Relaxed structures from a DFT study of a free-standing (111) film of 2 cation layers cut from polar orthorhombic (Pca21) Hf0.5Zr0.5O2; polar axis c, Hf and Zr in alternate planes, bare

They can include metastable forms, forms that only their symmetry keeps from distorting, and reference structures, such as a clean host or a free molecule. Many lattices were held, and may come from another functional. Learned potentials proposed many of the starting structures, and made any amorphous part.

A film (4 Hf, 16 O and 4 Zr atoms), relaxed in r2SCAN+rVV10:
24
Lattice="7.1419 0 0 3.5415 6.3552 0 0 0 19" pbc="T T F"
O 4.585 6.34 6.978
O 8.719 5.729 7.123
O 3.593 2.537 7.21
O 6.901 2.589 7.641
Zr 1.81 1.612 7.912
Zr 3.458 4.936 7.865
Hf 5.148 1.393 8.031
Hf 7.268 4.629 8.258
O 3.377 0.297 8.649
O 9.022 3.687 8.775
O 5.225 4.422 8.827
O 6.504 0.121 9.152
O 1.523 1.447 9.914
O 4.713 2.051 9.884
O 7.273 4.658 10.315
Zr 5.346 3.82 10.837
Hf 8.807 3.229 10.903
O 3.337 4.489 10.922
Zr 3.5 0.544 10.982
Hf 7.058 0.301 11.082
O 6.928 2.455 11.57
O 5.315 5.81 11.64
O 5.231 0.099 11.837
O 2.881 2.105 12.022
